Relaxed crystal structures

Zn3Mn2Ta6O20 (P1), relaxed in r2SCAN+U:
{"group": "P1", "cell": {"a": 7.141, "b": 7.206, "c": 7.654, "alpha": 75.65, "beta": 76.04, "gamma": 85.97}, "sites": [["Zn", "1a", 0, 0, 0], ["Zn", "1a", 0.2492, 0.7623, 0.7528], ["Zn", "1a", 0.7118, 0.2996, 0.7733], ["Mn", "1a", 0.1231, 0.6484, 0.246], ["Mn", "1a", 0.5971, 0.1736, 0.2454], ["Ta", "1a", 0.0724, 0.131, 0.3859], ["Ta", "1a", 0.2538, 0.3216, 0.6322], ["Ta", "1a", 0.4363, 0.9669, 0.0034], ["Ta", "1a", 0.5779, 0.6194, 0.3914], ["Ta", "1a", 0.7721, 0.8178, 0.6222], ["Ta", "1a", 0.9139, 0.4864, 0.0053], ["O", "1a", 0.0457, 0.8799, 0.5973], ["O", "1a", 0.0541, 0.371, 0.2066], ["O", "1a", 0.1551, 0.482, 0.8056], ["O", "1a", 0.1653, 0.9814, 0.1994], ["O", "1a", 0.2568, 0.0838, 0.8165], ["O", "1a", 0.3007, 0.5655, 0.426], ["O", "1a", 0.3247, 0.1761, 0.4256], ["O", "1a", 0.3334, 0.7333, 0.9899], ["O", "1a", 0.485, 0.2229, 1.0012], ["O", "1a", 0.5109, 0.7732, 0.5891], ["O", "1a", 0.5372, 0.3761, 0.5964], ["O", "1a", 0.5547, 0.8615, 0.2101], ["O", "1a", 0.6627, 0.9674, 0.802], ["O", "1a", 0.675, 0.4723, 0.2071], ["O", "1a", 0.7759, 0.5745, 0.8033], ["O", "1a", 0.8012, 0.0619, 0.4176], ["O", "1a", 0.8352, 0.6708, 0.4194], ["O", "1a", 0.8537, 0.2237, 1.0002], ["O", "1a", 0.9602, 0.74, 0.013], ["O", "1a", 0.9974, 0.2764, 0.5966]]}

MnAs2O4 (C2), relaxed in r2SCAN+U:
{"group": "C2", "cell": {"a": 18.597, "b": 5.232, "c": 4.606, "beta": 103.48}, "sites": [["Mn", "4c", 0.2483, 0, 0.2538], ["As", "4c", 0.092, 0.7068, 0.3299], ["As", "4c", 0.0943, 0.2828, 0.8347], ["O", "4c", 0.0865, 0.6118, 0.9488], ["O", "4c", 0.0904, 0.3775, 0.4542], ["O", "4c", 0.1885, 0.7504, 0.4462], ["O", "4c", 0.1911, 0.2538, 0.947]]}

MnAs4O7 (P1), relaxed in r2SCAN+U:
{"group": "P1", "cell": {"a": 5.254, "b": 4.593, "c": 16.226, "alpha": 97.47, "beta": 89.92, "gamma": 90.77}, "sites": [["Mn", "1a", 0, 0.1622, 0.2842], ["Mn", "1a", 0.5, 0.6561, 0.2884], ["As", "1a", 0.7071, 0.3099, 0.11], ["As", "1a", 0.2849, 0.8072, 0.1119], ["As", "1a", 0.2099, 0.515, 0.4641], ["As", "1a", 0.788, 0.0066, 0.4626], ["As", "1a", 0.276, 0.106, 0.6621], ["As", "1a", 0.3645, 0.1925, 0.867], ["As", "1a", 0.7752, 0.7174, 0.9053], ["As", "1a", 0.8654, 0.616, 0.7003], ["O", "1a", 0.613, 0.9284, 0.1034], ["O", "1a", 0.3788, 0.4293, 0.109], ["O", "1a", 0.7516, 0.3837, 0.2185], ["O", "1a", 0.2536, 0.8815, 0.2204], ["O", "1a", 0.1162, 0.8935, 0.4693], ["O", "1a", 0.8818, 0.3877, 0.468], ["O", "1a", 0.2497, 0.4371, 0.3555], ["O", "1a", 0.7535, 0.9386, 0.3539], ["O", "1a", 0.4375, 0.1858, 0.759], ["O", "1a", -0.0628, 0.7057, 0.8085], ["O", "1a", 0.6706, 0.3434, 0.9024], ["O", "1a", 0.1726, 0.7347, 0.6659], ["O", "1a", -0.039, 0.2403, 0.6871], ["O", "1a", 0.4608, 0.8288, 0.8797]]}

K2MnAs2O7 (P-421m), relaxed in r2SCAN+U:
{"group": "P-42_1m", "cell": {"a": 8.432, "c": 5.683}, "sites": [["K", "4e", 0.3359, 0.1641, 0.5104], ["Mn", "2a", 0, 0, 0], ["As", "4e", 0.1382, 0.3618, 0.9514], ["O", "2c", 0.5, 0, 0.1654], ["O", "4e", 0.1376, 0.3624, 0.2413], ["O", "8f", 0.078, 0.1941, 0.8175]]}

K2MnAs2O6 (P21), relaxed in r2SCAN+U:
{"group": "P2_1", "cell": {"a": 8.395, "b": 8.361, "c": 5.673, "beta": 88.87}, "sites": [["K", "2a", 0.0595, 0.164, 0.4924], ["K", "2a", 0.4077, 0.8254, 0.5028], ["Mn", "2a", 0.7435, -0.0101, 0.004], ["As", "2a", 0.8817, 0.3642, 0.9486], ["As", "2a", 0.6024, 0.6382, 0.9603], ["O", "2a", 0.7584, 0.5068, 0.8208], ["O", "2a", 0.8729, 0.3736, 0.2403], ["O", "2a", 0.8173, 0.1917, 0.8267], ["O", "2a", 0.061, 0.4067, 0.8222], ["O", "2a", 0.6588, 0.8069, 0.8023], ["O", "2a", 0.4472, 0.5657, 0.7934]]}

KNaMnAs2O6 (P21), relaxed in r2SCAN+U:
{"group": "P2_1", "cell": {"a": 8.194, "b": 8.307, "c": 5.496, "beta": 85.45}, "sites": [["Na", "2a", 0.0684, 0.164, 0.4453], ["K", "2a", 0.4059, 0.7764, 0.5129], ["Mn", "2a", 0.7457, -0.0532, -0.0058], ["As", "2a", 0.9009, 0.3057, 0.9137], ["As", "2a", 0.6207, 0.587, 0.9583], ["O", "2a", 0.7872, 0.4617, 0.7959], ["O", "2a", 0.8832, 0.3014, 0.2156], ["O", "2a", 0.8325, 0.1376, 0.7799], ["O", "2a", 0.0912, 0.3428, 0.7854], ["O", "2a", 0.6776, 0.7563, 0.788], ["O", "2a", 0.4617, 0.5142, 0.8001]]}

KLiMnAs2O6 (P21), relaxed in r2SCAN+U:
{"group": "P2_1", "cell": {"a": 8.085, "b": 8.203, "c": 5.356, "beta": 86.99}, "sites": [["Li", "2a", 0.1085, 0.18, 0.3963], ["K", "2a", 0.3873, 0.7332, 0.5406], ["Mn", "2a", 0.7408, -0.1082, 0.037], ["As", "2a", 0.9113, 0.2478, 0.8995], ["As", "2a", 0.6317, 0.5274, 0.955], ["O", "2a", 0.8113, 0.4208, 0.7881], ["O", "2a", 0.9253, 0.2542, 0.2078], ["O", "2a", 0.7988, 0.0878, 0.8094], ["O", "2a", 0.0988, 0.2592, 0.7439], ["O", "2a", 0.6792, 0.7082, 0.7971], ["O", "2a", 0.4754, 0.4533, 0.7763]]}

KLiMnAs2O6 (P21), relaxed in r2SCANh:
{"group": "P2_1", "cell": {"a": 8.06, "b": 8.186, "c": 5.345, "beta": 86.99}, "sites": [["Li", "2a", 0.1089, 0.18, 0.3984], ["K", "2a", 0.3878, 0.7285, 0.5387], ["Mn", "2a", 0.7403, -0.112, 0.0367], ["As", "2a", 0.9113, 0.2441, 0.9016], ["As", "2a", 0.632, 0.5237, 0.9559], ["O", "2a", 0.8099, 0.4156, 0.7912], ["O", "2a", 0.9252, 0.2505, 0.2092], ["O", "2a", 0.8001, 0.0835, 0.8121], ["O", "2a", 0.0985, 0.2567, 0.7465], ["O", "2a", 0.6797, 0.7041, 0.7983], ["O", "2a", 0.4754, 0.4498, 0.7785]]}

CsNaMnAs2O6 (P21), relaxed in r2SCAN+U:
{"group": "P2_1", "cell": {"a": 7.996, "b": 8.457, "c": 6.155, "beta": 77.03}, "sites": [["Na", "2a", 0.0119, 0.164, 0.3719], ["Cs", "2a", 0.4659, 0.8402, 0.5195], ["Mn", "2a", 0.7758, -0.0145, -0.0358], ["As", "2a", 0.9136, 0.3378, 0.8835], ["As", "2a", 0.6265, 0.6172, 0.9769], ["O", "2a", 0.7693, 0.4664, 0.7977], ["O", "2a", 0.8761, 0.321, 0.1584], ["O", "2a", 0.8909, 0.1664, 0.751], ["O", "2a", 0.1054, 0.4245, 0.7769], ["O", "2a", 0.7216, 0.7781, 0.8219], ["O", "2a", 0.451, 0.581, 0.8661]]}

K2MnBAsO6 (P21), relaxed in r2SCAN+U:
{"group": "P2_1", "cell": {"a": 7.677, "b": 7.205, "c": 6.103, "beta": 78.85}, "sites": [["K", "2a", 0.0399, 0.164, 0.5129], ["K", "2a", 0.4434, 0.6729, 0.4175], ["Mn", "2a", 0.73, -0.0594, 0.0043], ["As", "2a", 0.8429, 0.3857, 1.0156], ["B", "2a", 0.6095, 0.6286, 0.8288], ["O", "2a", 0.7112, 0.5842, 1.0027], ["O", "2a", 0.8453, 0.3632, 0.2853], ["O", "2a", 0.764, 0.2106, 0.8805], ["O", "2a", 0.0441, 0.4356, 0.8563], ["O", "2a", 0.648, 0.8004, 0.7427], ["O", "2a", 0.4965, 0.5031, 0.7741]]}

Cs2MnAs2O6 (P21), relaxed in r2SCAN+U:
{"group": "P2_1", "cell": {"a": 8.492, "b": 8.481, "c": 6.407, "beta": 88.94}, "sites": [["Cs", "2a", 0.0715, 0.164, 0.4941], ["Cs", "2a", 0.4165, 0.8176, 0.5018], ["Mn", "2a", 0.747, -0.013, 0.001], ["As", "2a", 0.8803, 0.3587, 0.9579], ["As", "2a", 0.6039, 0.6321, 0.9742], ["O", "2a", 0.7523, 0.4962, 0.8496], ["O", "2a", 0.8724, 0.3648, 0.2164], ["O", "2a", 0.8213, 0.1877, 0.847], ["O", "2a", 0.0564, 0.4076, 0.8473], ["O", "2a", 0.6636, 0.798, 0.8352], ["O", "2a", 0.4463, 0.5647, 0.8303]]}

CsKMnAs2O6 (P21), relaxed in r2SCAN+U:
{"group": "P2_1", "cell": {"a": 8.453, "b": 8.443, "c": 6.015, "beta": 86.54}, "sites": [["K", "2a", 0.0616, 0.164, 0.4782], ["Cs", "2a", 0.4137, 0.8156, 0.5065], ["Mn", "2a", 0.7471, -0.0141, -0.0053], ["As", "2a", 0.8996, 0.3547, 0.9435], ["As", "2a", 0.6218, 0.6289, 0.979], ["O", "2a", 0.7711, 0.4935, 0.8358], ["O", "2a", 0.8944, 0.362, 0.2192], ["O", "2a", 0.8394, 0.1824, 0.8318], ["O", "2a", 0.0758, 0.4031, 0.8113], ["O", "2a", 0.6805, 0.7917, 0.819], ["O", "2a", 0.4598, 0.5605, 0.8436]]}

CsNaMnAs2O6 (P21/c), relaxed in r2SCAN+U:
{"group": "P2_1/n", "cell": {"a": 8.343, "b": 8.384, "c": 11.734, "beta": 97.15}, "sites": [["Na", "4e", 0.3616, 0.6698, 0.9443], ["Cs", "4e", 0.1449, 0.1645, 0.0046], ["Mn", "4e", 1.0128, 0.4833, 0.7464], ["As", "4e", 0.1214, 0.8412, 0.7062], ["As", "4e", 0.8626, 0.1077, 0.7407], ["O", "4e", -0.0476, -0.0464, 0.6497], ["O", "4e", 0.1518, 0.8357, 0.8488], ["O", "4e", 0.0811, 0.6634, 0.6416], ["O", "4e", 0.273, 0.935, 0.6487], ["O", "4e", 0.9383, 0.27, 0.6709], ["O", "4e", 0.6681, 0.0834, 0.6765]]}

CsNaMnAs2O6 (Pc), relaxed in r2SCAN+U:
{"group": "Pc", "cell": {"a": 7.112, "b": 6.446, "c": 9.656, "beta": 88.73}, "sites": [["Na", "2a", 0.53, 0.0398, 0.235], ["Cs", "2a", 0.2992, 0.5267, 0.2725], ["Mn", "2a", -0.0615, -0.015, 0.2766], ["As", "2a", 0.2027, 0.0224, 0.0157], ["As", "2a", 0.8498, 0.6776, 0.0105], ["O", "2a", 0.1163, 0.7672, -0.001], ["O", "2a", 0.4231, 0.0422, -0.0417], ["O", "2a", 0.1982, 0.0716, 0.1886], ["O", "2a", 0.0531, 0.1824, 0.9345], ["O", "2a", 0.772, 0.8444, 0.1404], ["O", "2a", 0.7759, 0.7869, 0.8577]]}
